Relaxed crystal structures

AlVO4 (P-1), relaxed in HSE06:
{"group": "P-1", "cell": {"a": 6.517, "b": 7.742, "c": 9.127, "alpha": 96.21, "beta": 107.25, "gamma": 101.54}, "sites": [["Al", "2i", 0.0371, 0.1931, 0.4927], ["Al", "2i", 0.2515, 0.8012, 0.0931], ["Al", "2i", 0.4606, 0.3828, 0.7097], ["V", "2i", 0.0033, 0.4969, 0.7554], ["V", "2i", 0.1955, 0.0999, 0.8432], ["V", "2i", 0.4837, 0.2006, 0.3756], ["O", "2i", 0.0421, 0.2001, 0.9221], ["O", "2i", 0.0507, 0.0223, 0.6431], ["O", "2i", 0.0478, 0.3515, 0.3528], ["O", "2i", 0.1546, 0.3685, 0.6749], ["O", "2i", 0.1579, 0.6, 0.93], ["O", "2i", 0.2477, 0.6337, 0.2354], ["O", "2i", 0.2545, 0.797, 0.5332], ["O", "2i", 0.2549, 0.9378, 0.9354], ["O", "2i", 0.3542, 0.2282, 0.523], ["O", "2i", 0.3596, 0.0118, 0.2472], ["O", "2i", 0.4556, 0.241, 0.8599], ["O", "2i", 0.4788, 0.3819, 0.2872]]}

AgV3O8 (P21/m), relaxed in HSE06:
{"group": "P2_1/m", "cell": {"a": 7.598, "b": 3.554, "c": 12.21, "beta": 108.21}, "sites": [["Ag", "2e", 0.1741, 0.25, 0.1755], ["V", "2e", 0.6759, 0.25, 0.0422], ["V", "2e", 0.7343, 0.25, 0.3151], ["V", "2e", 0.9005, 0.25, 0.5829], ["O", "2e", 0.0346, 0.25, 0.4257], ["O", "2e", 0.1864, 0.25, 0.6705], ["O", "2e", 0.4039, 0.25, 0.9618], ["O", "2e", 0.5246, 0.25, 0.2402], ["O", "2e", 0.7103, 0.25, 0.4598], ["O", "2e", 0.8174, 0.25, 0.6877], ["O", "2e", 0.7952, 0.25, 0.954], ["O", "2e", 0.8276, 0.25, 0.1765]]}

AlVO4 (Cmcm), relaxed in HSE06:
{"group": "Cmcm", "cell": {"a": 5.481, "b": 8.088, "c": 5.833}, "sites": [["Al", "4a", 0, 0, 0], ["V", "4c", 0, 0.3562, 0.25], ["O", "8f", 0, 0.2327, 0.029], ["O", "8g", 0.2292, 0.9785, 0.25]]}

SmVO4 (I41/amd), relaxed in HSE06:
{"group": "I4_1/amd", "origin": 2, "cell": {"a": 7.272, "c": 6.35}, "sites": [["Sm", "4a", 0, 0.75, 0.125], ["V", "4b", 0, 0.25, 0.375], ["O", "16h", 0, 0.0702, 0.2047]]}

ScVO4 (I41/amd), relaxed in HSE06:
{"group": "I4_1/amd", "origin": 2, "cell": {"a": 6.775, "c": 6.097}, "sites": [["Sc", "4a", 0, 0.75, 0.125], ["V", "4b", 0, 0.25, 0.375], ["O", "16h", 0, 0.0581, 0.1978]]}

InVO4 (P-1), relaxed in HSE06:
{"group": "P-1", "cell": {"a": 6.939, "b": 8.526, "c": 9.648, "alpha": 97.38, "beta": 105.25, "gamma": 102}, "sites": [["In", "2i", 0.0224, 0.1972, 0.4821], ["In", "2i", 0.2424, 0.8111, 0.0862], ["In", "2i", 0.4738, 0.398, 0.713], ["V", "2i", 0.0093, 0.4975, 0.7588], ["V", "2i", 0.2048, 0.1006, 0.8395], ["V", "2i", 0.4722, 0.2009, 0.3679], ["O", "2i", 0.0689, 0.1937, 0.9238], ["O", "2i", 0.0678, 0.0365, 0.6526], ["O", "2i", 0.0509, 0.3695, 0.3429], ["O", "2i", 0.1475, 0.3802, 0.6786], ["O", "2i", 0.1582, 0.5951, 0.9217], ["O", "2i", 0.2209, 0.6286, 0.2301], ["O", "2i", 0.2846, 0.7947, 0.5475], ["O", "2i", 0.2504, 0.9437, 0.9138], ["O", "2i", 0.3533, 0.236, 0.5081], ["O", "2i", 0.3503, 0.0238, 0.2534], ["O", "2i", 0.4473, 0.2317, 0.8564], ["O", "2i", 0.4652, 0.3566, 0.2758]]}
